Relaxed structures from a DFT study of these cases:
- CF3C2H4SH adsorbed on methylated amorphous SiO2 (a model of SiOCH), with 2.8 Si-CH3 and 1.4 OH per nm²
- the reaction CF3C2H4SH → C3H4F3S* + H* (by S-H scission, opening one of the surface's Si-O bonds) on methylated amorphous SiO2 (a model of SiOCH), with 2.8 Si-CH3 and 1.4 OH per nm²
- the reaction OH* + CF3C2H4SH → C3H4F3S* + H2O on methylated amorphous SiO2 (a model of SiOCH), with 2.8 Si-CH3 and 1.4 OH per nm²

They can include metastable forms and reference structures, such as a clean host or a free molecule. Learned potentials proposed many of the starting structures, and made any amorphous part.

A slab (C7F3H25O56SSi29), relaxed in r2SCAN+rVV10 with the first 34 atoms held:
121
Lattice="12.0481 0 0 -0.1842 12.0409 0 0 0 30" pbc="T T F"
H 6.495 8.504 6
H 1.397 2.37 6.221
H 5.891 4.253 6.189
H 11.44 11.547 6.236
O 0.269 11.59 6.618
O 0.771 2.226 6.933
O 8.161 3.645 7.092
H 10.634 4.226 7.212
Si 6.606 3.958 7.436
Si 6.571 8.685 7.449
Si 0.771 0.764 7.654
O 7.192 10.182 7.744
H 2.94 4.14 7.884
Si 9.444 3.98 8.027
O 5.941 2.668 8.148
O 7.549 7.546 8.092
O 5.076 8.57 8.086
O 2.237 0.405 8.21
O 6.488 5.182 8.481
O 9.145 0.083 8.704
O 11.695 0.874 8.784
O 9.067 5.368 8.81
O 3.884 10.753 8.875
O 9.703 2.679 8.951
Si 7.654 6.183 8.968
Si 7.948 10.878 9
Si 3.326 0.06 9.346
Si 10.2 1.178 9.301
Si 4.285 9.267 9.312
O 8.806 9.659 9.647
O 2.968 8.441 9.835
O 6.863 11.426 10.101
O 5.329 9.28 10.562
O 2.308 11.819 10.685
Si 3.012 4.296 9.332
O 2.989 5.889 9.49
O 4.472 1.166 9.666
Si 5.368 2.518 9.673
O 4.384 3.75 9.988
O 1.803 3.573 10.14
O 7.295 6.469 10.511
Si 2.838 7.029 10.596
O 6.536 2.638 10.816
O 10.331 1.083 10.901
Si 9.199 9.478 11.214
O 1.406 6.801 11.328
O 11.732 3.257 11.548
O 10.682 10.01 11.482
O 4.128 7.043 11.594
Si 1.302 3.313 11.659
O 9.011 7.965 11.718
Si 7.098 11.477 11.714
Si 10.474 2.323 11.932
O 9.054 3.158 11.869
Si 7.664 7.091 11.948
Si 4.97 8.406 11.921
O 7.944 0.856 12.043
Si 7.589 2.421 12.037
Si 1.999 0.292 12.126
O 8.178 10.357 12.098
O 1.965 1.926 12.224
O 0.313 11.824 12.319
O 6.409 7.975 12.519
O 1.71 4.566 12.629
Si 1.183 6.109 12.792
Si 11.451 10.584 12.779
O 5.872 11.299 12.756
O 3.996 9.267 12.88
O 7.973 5.953 13.022
O 0.315 9.344 13.264
O 2.731 11.627 13.261
O 10.772 1.791 13.413
O 11.74 6.076 13.433
O 7.101 2.756 13.547
H 9.259 3.936 13.729
O 1.958 7.171 13.766
O 10.441 11.21 13.897
Si 3.354 10.292 13.955
F 4.26 3.925 14.36
Si 1.152 8.477 14.353
Si 5.965 11.278 14.421
Si 10.335 0.671 14.504
O 9.204 4.323 14.612
Si 8.503 5.801 14.558
H 6.997 9.122 14.735
H 8.252 10.354 14.721
O 8.778 0.957 14.796
H 2.423 2.07 14.769
Si 7.422 1.864 14.913
O 9.692 6.881 14.88
O 2.277 9.507 14.889
O 6.228 0.758 14.959
Si 11.273 6.511 14.973
O 4.511 10.773 14.956
C 7.245 10.133 15.064
H 4.009 1.646 15.42
O 0.063 7.877 15.385
C 3.551 3.698 15.478
F 2.504 4.549 15.47
H 6.252 5.475 15.464
C 3.12 2.261 15.586
C 7.127 6.061 15.742
H 6.843 7.116 15.739
O 11.142 0.881 15.879
H 11.469 4.221 15.864
H 12.008 0.46 16.011
C 11.635 5.229 16.244
H 7.231 10.153 16.156
C 7.398 2.761 16.509
F 4.329 4.076 16.522
H 2.876 11.701 16.545
H 6.572 3.463 16.588
H 0.611 5.321 16.6
H 8.333 3.288 16.683
H 7.412 5.801 16.762
C 2.494 1.954 16.937
S 1.961 0.219 17.082
H 1.587 2.541 17.093
H 10.971 5.377 17.1
H 7.273 2.006 17.29
H 3.187 2.179 17.747

A slab (C7F3H25O56SSi29), relaxed in r2SCAN+rVV10 with the first 34 atoms held:
121
Lattice="12.0481 0 0 -0.1842 12.0409 0 0 0 30" pbc="T T F"
H 6.495 8.504 6
H 1.397 2.37 6.221
H 5.891 4.253 6.189
H 11.44 11.547 6.236
O 0.269 11.59 6.618
O 0.771 2.226 6.933
O 8.161 3.645 7.092
H 10.634 4.226 7.212
Si 6.606 3.958 7.436
Si 6.571 8.685 7.449
Si 0.771 0.764 7.654
O 7.192 10.182 7.744
H 2.94 4.14 7.884
Si 9.444 3.98 8.027
O 5.941 2.668 8.148
O 7.549 7.546 8.092
O 5.076 8.57 8.086
O 2.237 0.405 8.21
O 6.488 5.182 8.481
O 9.145 0.083 8.704
O 11.695 0.874 8.784
O 9.067 5.368 8.81
O 3.884 10.753 8.875
O 9.703 2.679 8.951
Si 7.654 6.183 8.968
Si 7.948 10.878 9
Si 3.326 0.06 9.346
Si 10.2 1.178 9.301
Si 4.285 9.267 9.312
O 8.806 9.659 9.647
O 2.968 8.441 9.835
O 6.863 11.426 10.101
O 5.329 9.28 10.562
O 2.308 11.819 10.685
Si 3.017 4.299 9.33
O 3.007 5.893 9.471
O 4.472 1.166 9.665
Si 5.369 2.517 9.672
O 4.385 3.748 9.989
O 1.806 3.591 10.149
O 7.298 6.469 10.512
Si 2.844 7.024 10.584
O 6.538 2.635 10.812
O 10.327 1.084 10.903
Si 9.198 9.482 11.215
O 1.406 6.781 11.3
O 11.733 3.253 11.544
O 10.676 10.029 11.486
O 4.132 7.034 11.584
Si 1.302 3.315 11.665
O 9.015 7.968 11.719
Si 7.093 11.474 11.714
Si 10.471 2.326 11.932
O 9.049 3.156 11.87
Si 7.67 7.091 11.948
Si 4.971 8.399 11.916
Si 7.584 2.42 12.038
Si 2.002 0.297 12.127
O 7.934 0.854 12.052
O 8.172 10.354 12.099
O 1.973 1.931 12.227
O 0.312 11.839 12.322
O 6.409 7.968 12.517
O 1.695 4.567 12.647
O 5.864 11.284 12.749
Si 1.169 6.115 12.771
Si 11.438 10.609 12.785
O 3.984 9.256 12.866
O 7.985 5.951 13.02
O 0.297 9.366 13.274
O 2.731 11.623 13.263
O 10.77 1.808 13.419
O 11.718 6.1 13.397
O 7.085 2.765 13.542
H 9.248 3.912 13.748
O 1.938 7.187 13.735
Si 3.355 10.281 13.947
O 10.431 11.238 13.903
Si 1.137 8.483 14.343
Si 5.963 11.265 14.414
Si 10.32 0.697 14.516
O 9.2 4.314 14.625
Si 8.497 5.791 14.561
H 7.042 9.124 14.693
O 8.762 0.986 14.799
F 4.353 3.583 14.755
H 8.263 10.387 14.75
O 6.214 0.747 14.941
Si 7.39 1.87 14.91
O 9.688 6.864 14.9
O 2.273 9.501 14.883
O 4.516 10.744 14.949
Si 11.272 6.504 14.951
H 1.866 2.669 15.082
C 7.253 10.131 15.057
H 3.654 1.044 15.414
F 2.864 5.032 15.372
H 6.242 5.443 15.435
O 0.056 7.87 15.377
C 3.47 3.886 15.728
H 11.574 4.192 15.746
C 7.101 6.05 15.723
H 6.796 7.098 15.696
O 11.104 0.914 15.901
H 12.006 0.579 16.041
C 2.487 2.775 15.975
H 7.206 10.119 16.149
C 11.695 5.189 16.169
C 3.206 1.475 16.305
C 7.326 2.763 16.506
H 0.671 5.321 16.516
H 6.459 3.415 16.585
H 2.445 11.206 16.627
H 8.229 3.341 16.685
H 1.841 3.099 16.795
F 4.194 4.165 16.838
H 7.369 5.809 16.752
S 2.007 0.292 17.007
H 3.993 1.644 17.039
H 11.036 5.258 17.038
H 7.244 2.001 17.286

A slab (C7F3H25O56SSi29), relaxed in r2SCAN+rVV10 with the first 34 atoms held:
121
Lattice="12.0481 0 0 -0.1842 12.0409 0 0 0 30" pbc="T T F"
H 6.495 8.504 6
H 1.397 2.37 6.221
H 5.891 4.253 6.189
H 11.44 11.547 6.236
O 0.269 11.59 6.618
O 0.771 2.226 6.933
O 8.161 3.645 7.092
H 10.634 4.226 7.212
Si 6.606 3.958 7.436
Si 6.571 8.685 7.449
Si 0.771 0.764 7.654
O 7.192 10.182 7.744
H 2.94 4.14 7.884
Si 9.444 3.98 8.027
O 5.941 2.668 8.148
O 7.549 7.546 8.092
O 5.076 8.57 8.086
O 2.237 0.405 8.21
O 6.488 5.182 8.481
O 9.145 0.083 8.704
O 11.695 0.874 8.784
O 9.067 5.368 8.81
O 3.884 10.753 8.875
O 9.703 2.679 8.951
Si 7.654 6.183 8.968
Si 7.948 10.878 9
Si 3.326 0.06 9.346
Si 10.2 1.178 9.301
Si 4.285 9.267 9.312
O 8.806 9.659 9.647
O 2.968 8.441 9.835
O 6.863 11.426 10.101
O 5.329 9.28 10.562
O 2.308 11.819 10.685
Si 3.011 4.294 9.33
O 3 5.887 9.479
O 4.473 1.164 9.665
Si 5.366 2.517 9.669
O 4.38 3.745 9.991
O 1.8 3.573 10.136
O 7.306 6.464 10.516
Si 2.844 7.026 10.585
O 6.535 2.637 10.808
O 10.317 1.079 10.903
Si 9.2 9.482 11.214
O 1.401 6.802 11.293
O 11.724 3.241 11.535
O 10.678 10.028 11.486
O 4.132 7.035 11.586
Si 1.294 3.308 11.654
O 9.015 7.97 11.723
Si 7.092 11.471 11.714
Si 10.465 2.319 11.934
O 9.043 3.152 11.881
Si 4.968 8.403 11.919
Si 7.575 2.419 12.037
Si 7.671 7.091 11.954
Si 2.004 0.293 12.13
O 7.925 0.854 12.057
O 8.178 10.358 12.098
O 1.973 1.93 12.223
O 0.312 11.837 12.327
O 6.408 7.968 12.518
O 1.679 4.571 12.616
O 5.862 11.273 12.743
Si 1.156 6.117 12.753
Si 11.441 10.604 12.786
O 3.984 9.26 12.868
O 7.989 5.96 13.037
O 0.297 9.362 13.277
O 2.732 11.621 13.266
O 10.769 1.802 13.42
O 11.696 6.118 13.356
O 7.051 2.769 13.533
H 9.236 3.904 13.731
O 1.93 7.164 13.74
O 10.429 11.235 13.904
Si 3.351 10.28 13.96
H 4.183 3.435 14.329
Si 1.14 8.473 14.343
Si 5.961 11.258 14.408
Si 10.307 0.693 14.511
O 9.164 4.275 14.621
Si 8.495 5.769 14.577
H 7.027 9.122 14.747
H 8.265 10.371 14.708
O 8.753 1.006 14.794
O 6.207 0.746 14.921
Si 7.374 1.878 14.905
Si 11.293 6.487 14.931
O 9.703 6.812 14.94
O 2.275 9.484 14.88
O 4.521 10.742 14.95
H 2.031 2.298 15.088
C 7.262 10.141 15.058
S 3.648 4.047 15.401
O 0.049 7.864 15.368
H 6.239 5.448 15.494
H 6.822 7.097 15.725
H 11.451 4.176 15.783
C 7.114 6.045 15.752
O 11.088 0.901 15.905
H 4.081 1.08 15.928
C 2.598 2.668 15.944
H 0.886 5.122 16.049
H 11.913 0.438 16.068
C 11.841 5.152 16.069
H 7.25 10.178 16.15
F 1.552 11.948 16.179
C 7.263 2.765 16.503
C 3.385 1.555 16.62
H 1.886 3.111 16.641
H 6.366 3.383 16.555
H 8.139 3.372 16.708
H 7.4 5.81 16.778
H 11.534 5.366 17.095
C 2.488 0.486 17.17
H 7.185 1.996 17.276
H 3.965 1.95 17.457
F 2.982 11.539 17.76
F 1.601 0.962 18.067

A slab (C7F3H25O56SSi29), relaxed in r2SCAN+rVV10 with the first 34 atoms held:
121
Lattice="12.0481 0 0 -0.1842 12.0409 0 0 0 30" pbc="T T F"
H 6.495 8.504 6
H 1.397 2.37 6.221
H 5.891 4.253 6.189
H 11.44 11.547 6.236
O 0.269 11.59 6.618
O 0.771 2.226 6.933
O 8.161 3.645 7.092
H 10.634 4.226 7.212
Si 6.606 3.958 7.436
Si 6.571 8.685 7.449
Si 0.771 0.764 7.654
O 7.192 10.182 7.744
H 2.94 4.14 7.884
Si 9.444 3.98 8.027
O 5.941 2.668 8.148
O 7.549 7.546 8.092
O 5.076 8.57 8.086
O 2.237 0.405 8.21
O 6.488 5.182 8.481
O 9.145 0.083 8.704
O 11.695 0.874 8.784
O 9.067 5.368 8.81
O 3.884 10.753 8.875
O 9.703 2.679 8.951
Si 7.654 6.183 8.968
Si 7.948 10.878 9
Si 3.326 0.06 9.346
Si 10.2 1.178 9.301
Si 4.285 9.267 9.312
O 8.806 9.659 9.647
O 2.968 8.441 9.835
O 6.863 11.426 10.101
O 5.329 9.28 10.562
O 2.308 11.819 10.685
Si 3.011 4.294 9.33
O 3 5.887 9.479
O 4.473 1.164 9.664
Si 5.366 2.517 9.669
O 4.381 3.746 9.991
O 1.8 3.571 10.135
O 7.306 6.464 10.516
Si 2.844 7.026 10.585
O 6.536 2.637 10.807
O 10.317 1.08 10.904
Si 9.2 9.482 11.215
O 1.401 6.802 11.293
O 11.724 3.242 11.534
O 10.677 10.028 11.487
O 4.131 7.035 11.586
Si 1.294 3.307 11.653
O 9.015 7.969 11.723
Si 7.091 11.471 11.714
Si 10.466 2.319 11.934
O 9.043 3.151 11.884
Si 4.968 8.402 11.919
Si 7.574 2.419 12.038
Si 7.671 7.09 11.954
Si 2.004 0.291 12.131
O 7.925 0.854 12.057
O 8.177 10.358 12.098
O 1.971 1.929 12.225
O 0.313 11.834 12.329
O 6.408 7.968 12.518
O 1.679 4.572 12.614
O 5.861 11.276 12.743
Si 1.157 6.117 12.753
Si 11.44 10.602 12.788
O 3.985 9.258 12.87
O 7.988 5.96 13.037
O 0.292 9.359 13.281
O 2.734 11.622 13.266
O 10.773 1.802 13.42
O 11.697 6.117 13.356
O 7.047 2.768 13.533
H 9.232 3.903 13.729
O 1.931 7.164 13.74
O 10.427 11.236 13.904
Si 3.351 10.279 13.96
H 4.23 3.411 14.327
Si 1.139 8.471 14.345
Si 5.961 11.258 14.408
Si 10.306 0.694 14.51
O 9.162 4.274 14.619
Si 8.495 5.768 14.577
H 7.033 9.123 14.733
H 8.266 10.376 14.706
O 8.752 1.007 14.79
O 6.206 0.746 14.925
Si 7.372 1.878 14.905
Si 11.294 6.484 14.932
O 9.704 6.811 14.941
O 2.275 9.483 14.88
H 2.075 2.261 15.034
O 4.521 10.74 14.951
C 7.264 10.14 15.054
S 3.666 4.028 15.38
O 0.053 7.858 15.373
H 6.244 5.434 15.502
H 6.81 7.093 15.708
H 11.476 4.165 15.75
C 7.113 6.045 15.751
O 11.084 0.902 15.906
C 2.605 2.649 15.905
H 4.098 1.072 15.97
H 11.912 0.443 16.067
H 0.881 5.138 16.085
C 11.836 5.144 16.066
H 7.251 10.167 16.146
F 1.545 11.949 16.152
C 7.263 2.761 16.505
C 3.373 1.552 16.629
H 1.862 3.097 16.566
H 6.359 3.369 16.565
H 8.134 3.378 16.707
H 7.402 5.828 16.779
H 11.489 5.329 17.085
C 2.461 0.485 17.159
H 7.197 1.989 17.276
H 3.917 1.962 17.482
F 2.939 11.537 17.764
F 1.556 0.964 18.036

A slab (C7F3H25O56SSi29), relaxed in r2SCAN+rVV10 with the first 34 atoms held:
121
Lattice="12.0481 0 0 -0.1842 12.0409 0 0 0 30" pbc="T T F"
H 6.495 8.504 6
H 1.397 2.37 6.221
H 5.891 4.253 6.189
H 11.44 11.547 6.236
O 0.269 11.59 6.618
O 0.771 2.226 6.933
O 8.161 3.645 7.092
H 10.634 4.226 7.212
Si 6.606 3.958 7.436
Si 6.571 8.685 7.449
Si 0.771 0.764 7.654
O 7.192 10.182 7.744
H 2.94 4.14 7.884
Si 9.444 3.98 8.027
O 5.941 2.668 8.148
O 7.549 7.546 8.092
O 5.076 8.57 8.086
O 2.237 0.405 8.21
O 6.488 5.182 8.481
O 9.145 0.083 8.704
O 11.695 0.874 8.784
O 9.067 5.368 8.81
O 3.884 10.753 8.875
O 9.703 2.679 8.951
Si 7.654 6.183 8.968
Si 7.948 10.878 9
Si 3.326 0.06 9.346
Si 10.2 1.178 9.301
Si 4.285 9.267 9.312
O 8.806 9.659 9.647
O 2.968 8.441 9.835
O 6.863 11.426 10.101
O 5.329 9.28 10.562
O 2.308 11.819 10.685
Si 3.013 4.297 9.331
O 3.009 5.892 9.467
O 4.473 1.164 9.663
Si 5.367 2.516 9.671
O 4.382 3.746 9.989
O 1.801 3.597 10.152
O 7.307 6.464 10.516
Si 2.848 7.022 10.579
O 6.534 2.632 10.812
O 10.326 1.087 10.903
Si 9.2 9.482 11.214
O 1.409 6.791 11.292
O 11.727 3.258 11.547
O 10.678 10.027 11.482
O 4.137 7.03 11.579
Si 1.297 3.316 11.669
O 9.02 7.969 11.719
Si 7.092 11.472 11.715
Si 10.466 2.329 11.932
O 9.042 3.157 11.872
Si 4.974 8.395 11.914
O 7.937 0.851 12.048
Si 7.578 2.415 12.039
Si 7.678 7.089 11.952
Si 2 0.297 12.128
O 8.172 10.352 12.098
O 1.966 1.928 12.217
O 0.311 11.835 12.328
O 6.412 7.964 12.516
O 1.687 4.573 12.646
Si 1.161 6.119 12.755
Si 11.44 10.601 12.782
O 5.864 11.285 12.752
O 3.987 9.248 12.866
O 8.004 5.963 13.035
O 0.302 9.357 13.268
O 2.727 11.614 13.26
O 10.76 1.806 13.416
O 11.702 6.135 13.36
O 7.074 2.753 13.542
H 9.217 3.897 13.721
O 1.941 7.167 13.742
Si 3.359 10.279 13.943
O 10.422 11.219 13.899
Si 1.14 8.472 14.336
Si 5.961 11.265 14.418
Si 10.323 0.686 14.502
O 9.191 4.283 14.607
Si 8.509 5.769 14.575
H 7.019 9.116 14.721
H 8.257 10.365 14.719
O 8.763 0.975 14.795
Si 7.39 1.862 14.913
Si 11.303 6.486 14.942
O 2.274 9.495 14.878
O 4.515 10.739 14.949
O 6.214 0.741 14.955
O 9.712 6.813 14.957
C 7.251 10.128 15.057
H 6.241 5.443 15.441
O 0.062 7.868 15.377
F 3.733 2.953 15.469
C 7.108 6.038 15.73
H 6.818 7.091 15.7
O 11.198 0.916 15.833
H 1.673 1.389 15.787
H 11.443 4.177 15.781
H 3.194 0.485 15.952
H 0.894 5.082 16.061
C 11.851 5.145 16.069
H 7.232 10.141 16.149
H 11.666 0.173 16.259
C 2.516 1.181 16.45
C 7.334 2.769 16.502
C 3.277 2.465 16.636
H 6.474 3.433 16.564
H 8.244 3.334 16.684
H 7.371 5.797 16.761
H 1.688 10.469 16.838
H 11.548 5.357 17.097
F 2.514 3.43 17.198
H 7.22 2.019 17.287
F 4.346 2.305 17.446
S 0.844 11.16 17.625
C 2.041 0.623 17.784
H 1.392 1.339 18.29
H 2.885 0.411 18.439

A slab (C7F3H25O56SSi29), relaxed in r2SCAN+rVV10 with the first 34 atoms held:
121
Lattice="12.0481 0 0 -0.1842 12.0409 0 0 0 30" pbc="T T F"
H 6.495 8.504 6
H 1.397 2.37 6.221
H 5.891 4.253 6.189
H 11.44 11.547 6.236
O 0.269 11.59 6.618
O 0.771 2.226 6.933
O 8.161 3.645 7.092
H 10.634 4.226 7.212
Si 6.606 3.958 7.436
Si 6.571 8.685 7.449
Si 0.771 0.764 7.654
O 7.192 10.182 7.744
H 2.94 4.14 7.884
Si 9.444 3.98 8.027
O 5.941 2.668 8.148
O 7.549 7.546 8.092
O 5.076 8.57 8.086
O 2.237 0.405 8.21
O 6.488 5.182 8.481
O 9.145 0.083 8.704
O 11.695 0.874 8.784
O 9.067 5.368 8.81
O 3.884 10.753 8.875
O 9.703 2.679 8.951
Si 7.654 6.183 8.968
Si 7.948 10.878 9
Si 3.326 0.06 9.346
Si 10.2 1.178 9.301
Si 4.285 9.267 9.312
O 8.806 9.659 9.647
O 2.968 8.441 9.835
O 6.863 11.426 10.101
O 5.329 9.28 10.562
O 2.308 11.819 10.685
Si 3.018 4.297 9.329
O 3.019 5.891 9.464
O 4.473 1.163 9.662
Si 5.368 2.514 9.67
O 4.383 3.743 9.992
O 1.801 3.595 10.145
O 7.311 6.458 10.519
Si 2.852 7.022 10.575
O 6.537 2.628 10.807
O 10.327 1.085 10.903
Si 9.197 9.481 11.215
O 1.403 6.786 11.269
O 11.722 3.258 11.537
O 10.675 10.028 11.485
O 4.132 7.032 11.584
Si 1.292 3.31 11.656
O 9.019 7.967 11.72
Si 7.092 11.473 11.715
Si 10.462 2.331 11.928
O 9.041 3.159 11.863
Si 4.973 8.398 11.918
Si 7.58 2.415 12.034
Si 7.678 7.086 11.957
Si 1.999 0.291 12.13
O 7.941 0.851 12.051
O 8.169 10.351 12.098
O 1.958 1.927 12.218
O 0.309 11.831 12.332
O 6.411 7.96 12.515
O 1.676 4.574 12.634
Si 1.146 6.127 12.734
O 5.862 11.291 12.749
Si 11.434 10.599 12.788
O 3.992 9.253 12.871
O 8.008 5.967 13.048
O 11.689 6.132 13.336
O 0.279 9.353 13.29
O 2.724 11.609 13.259
O 10.757 1.814 13.417
O 7.08 2.763 13.534
O 1.931 7.166 13.72
H 9.2 3.893 13.751
O 10.412 11.231 13.899
Si 3.354 10.275 13.955
Si 1.141 8.468 14.345
Si 5.955 11.271 14.416
Si 10.31 0.694 14.5
H 2.822 4.011 14.51
O 9.166 4.279 14.636
Si 8.505 5.777 14.592
H 7.034 9.131 14.704
H 8.259 10.392 14.734
O 8.761 1.005 14.813
O 6.211 0.75 14.947
Si 7.376 1.879 14.91
Si 11.314 6.467 14.928
O 2.274 9.483 14.875
O 4.514 10.748 14.95
O 9.729 6.799 14.967
C 7.252 10.141 15.055
S 3.985 3.821 15.154
H 3.33 0.981 15.45
O 0.072 7.838 15.38
H 1.758 1.803 15.465
H 6.224 5.552 15.484
H 11.531 4.126 15.68
H 6.895 7.161 15.747
O 11.177 0.91 15.844
C 7.129 6.094 15.761
H 0.94 5.093 16.016
C 11.893 5.098 16.014
C 2.646 1.571 16.06
H 7.217 10.141 16.147
H 11.734 0.201 16.176
C 3.326 2.845 16.535
C 7.287 2.787 16.501
H 6.474 3.512 16.519
H 8.217 3.301 16.731
H 7.397 5.833 16.786
F 1.355 11.645 16.768
H 11.569 5.25 17.045
H 4.195 2.605 17.149
H 2.65 3.455 17.135
C 2.202 0.712 17.209
H 7.096 2.044 17.28
F 3.231 0.272 17.951
F 1.358 1.351 18.042

A slab (C4H20O56Si29), relaxed in r2SCAN+rVV10 with the first 34 atoms held:
109
Lattice="12.0481 0 0 -0.1842 12.0409 0 0 0 30" pbc="T T F"
H 6.495 8.504 6
H 1.397 2.37 6.221
H 5.891 4.253 6.189
H 11.44 11.547 6.236
O 0.269 11.59 6.618
O 0.771 2.226 6.933
O 8.161 3.645 7.092
H 10.634 4.226 7.212
Si 6.606 3.958 7.436
Si 6.571 8.685 7.449
Si 0.771 0.764 7.654
O 7.192 10.182 7.744
H 2.94 4.14 7.884
Si 9.444 3.98 8.027
O 5.941 2.668 8.148
O 7.549 7.546 8.092
O 5.076 8.57 8.086
O 2.237 0.405 8.21
O 6.488 5.182 8.481
O 9.145 0.083 8.704
O 11.695 0.874 8.784
O 9.067 5.368 8.81
O 3.884 10.753 8.875
O 9.703 2.679 8.951
Si 7.654 6.183 8.968
Si 7.948 10.878 9
Si 3.326 0.06 9.346
Si 10.2 1.178 9.301
Si 4.285 9.267 9.312
O 8.806 9.659 9.647
O 2.968 8.441 9.835
O 6.863 11.426 10.101
O 5.329 9.28 10.562
O 2.308 11.819 10.685
Si 3.013 4.297 9.331
O 3.008 5.892 9.47
O 4.473 1.164 9.663
Si 5.367 2.515 9.67
O 4.382 3.745 9.99
O 1.8 3.596 10.151
O 7.307 6.466 10.516
Si 2.849 7.024 10.581
O 6.538 2.63 10.807
O 10.324 1.084 10.904
Si 9.203 9.482 11.212
O 1.408 6.795 11.293
O 11.728 3.253 11.55
O 10.682 10.03 11.475
O 4.137 7.032 11.581
Si 1.299 3.314 11.669
O 9.019 7.97 11.72
Si 7.092 11.466 11.715
Si 10.468 2.325 11.934
O 9.043 3.151 11.878
Si 4.969 8.401 11.918
Si 7.576 2.414 12.038
Si 7.675 7.093 11.952
Si 2.009 0.295 12.132
O 7.928 0.848 12.063
O 8.181 10.357 12.097
O 1.971 1.929 12.216
O 0.318 11.833 12.335
O 6.409 7.967 12.517
O 1.687 4.574 12.643
O 5.863 11.26 12.743
Si 1.158 6.121 12.755
Si 11.439 10.601 12.779
O 3.972 9.247 12.866
O 8.003 5.963 13.033
O 0.282 9.351 13.277
O 2.736 11.618 13.263
O 10.764 1.8 13.42
O 11.698 6.128 13.357
O 7.063 2.763 13.536
H 9.218 3.89 13.739
O 1.933 7.168 13.746
O 10.42 11.231 13.893
Si 3.354 10.278 13.957
Si 1.134 8.476 14.346
Si 5.963 11.247 14.41
Si 10.305 0.688 14.505
O 9.166 4.275 14.623
Si 8.5 5.768 14.575
H 7.06 9.117 14.712
H 8.276 10.385 14.727
O 8.764 1.014 14.825
O 6.215 0.73 14.923
Si 7.367 1.868 14.907
Si 11.3 6.481 14.938
O 2.258 9.504 14.881
O 4.53 10.709 14.949
O 9.709 6.804 14.957
C 7.272 10.131 15.053
H 6.229 5.455 15.428
O 0.055 7.859 15.379
C 7.096 6.048 15.724
H 6.81 7.101 15.692
H 11.44 4.167 15.759
O 11.116 0.869 15.894
H 11.951 0.411 16.004
H 0.887 5.073 16.064
C 11.844 5.132 16.061
H 7.241 10.141 16.145
C 7.23 2.769 16.497
H 6.312 3.353 16.551
H 8.081 3.414 16.692
H 7.349 5.806 16.756
H 11.527 5.334 17.086
H 7.182 2.008 17.28

A slab (C4H20O56Si29), relaxed in r2SCAN+rVV10 with the first 34 atoms held:
109
Lattice="12.0481 0 0 -0.1842 12.0409 0 0 0 30" pbc="T T F"
H 6.495 8.504 6
H 1.397 2.37 6.221
H 5.891 4.253 6.189
H 11.44 11.547 6.236
O 0.269 11.59 6.618
O 0.771 2.226 6.933
O 8.161 3.645 7.092
H 10.634 4.226 7.212
Si 6.606 3.958 7.436
Si 6.571 8.685 7.449
Si 0.771 0.764 7.654
O 7.192 10.182 7.744
H 2.94 4.14 7.884
Si 9.444 3.98 8.027
O 5.941 2.668 8.148
O 7.549 7.546 8.092
O 5.076 8.57 8.086
O 2.237 0.405 8.21
O 6.488 5.182 8.481
O 9.145 0.083 8.704
O 11.695 0.874 8.784
O 9.067 5.368 8.81
O 3.884 10.753 8.875
O 9.703 2.679 8.951
Si 7.654 6.183 8.968
Si 7.948 10.878 9
Si 3.326 0.06 9.346
Si 10.2 1.178 9.301
Si 4.285 9.267 9.312
O 8.806 9.659 9.647
O 2.968 8.441 9.835
O 6.863 11.426 10.101
O 5.329 9.28 10.562
O 2.308 11.819 10.685
Si 3.014 4.297 9.332
O 3.009 5.892 9.47
O 4.473 1.164 9.663
Si 5.367 2.515 9.67
O 4.383 3.745 9.99
O 1.801 3.597 10.152
O 7.306 6.465 10.516
Si 2.849 7.024 10.581
O 6.537 2.628 10.81
O 10.324 1.085 10.903
Si 9.202 9.48 11.211
O 1.409 6.795 11.293
O 11.727 3.256 11.548
O 10.682 10.027 11.471
O 4.136 7.033 11.583
Si 1.298 3.316 11.669
O 9.018 7.968 11.72
Si 7.093 11.466 11.715
Si 10.468 2.326 11.932
O 9.043 3.151 11.875
Si 4.968 8.402 11.919
Si 7.578 2.412 12.039
Si 7.673 7.091 11.953
Si 2.007 0.296 12.131
O 7.931 0.846 12.064
O 8.181 10.355 12.097
O 1.967 1.93 12.217
O 0.317 11.832 12.331
O 6.408 7.966 12.518
O 1.686 4.576 12.645
O 5.863 11.261 12.743
Si 1.159 6.123 12.756
Si 11.44 10.599 12.774
O 3.971 9.249 12.867
O 8.001 5.963 13.035
O 0.284 9.35 13.271
O 2.735 11.622 13.264
O 10.764 1.802 13.418
O 11.698 6.133 13.357
O 7.071 2.76 13.539
H 9.215 3.889 13.742
O 1.934 7.17 13.747
O 10.419 11.227 13.887
Si 3.353 10.282 13.956
Si 1.135 8.478 14.344
Si 5.965 11.245 14.41
Si 10.315 0.685 14.502
O 9.167 4.278 14.626
Si 8.5 5.77 14.576
H 7.051 9.11 14.711
H 8.274 10.373 14.721
O 8.777 1.015 14.836
O 6.226 0.727 14.926
Si 7.377 1.866 14.91
Si 11.3 6.485 14.938
O 2.256 9.51 14.881
O 4.529 10.713 14.948
O 9.709 6.807 14.957
C 7.269 10.124 15.051
H 6.231 5.458 15.439
O 0.055 7.864 15.378
C 7.099 6.052 15.728
H 6.812 7.105 15.69
H 11.441 4.172 15.76
O 11.153 0.857 15.876
H 11.943 0.329 16.001
H 0.89 5.076 16.061
C 11.846 5.137 16.061
H 7.241 10.134 16.143
C 7.232 2.771 16.497
H 6.313 3.357 16.541
H 8.081 3.418 16.695
H 7.357 5.816 16.761
H 11.532 5.341 17.088
H 7.177 2.015 17.284
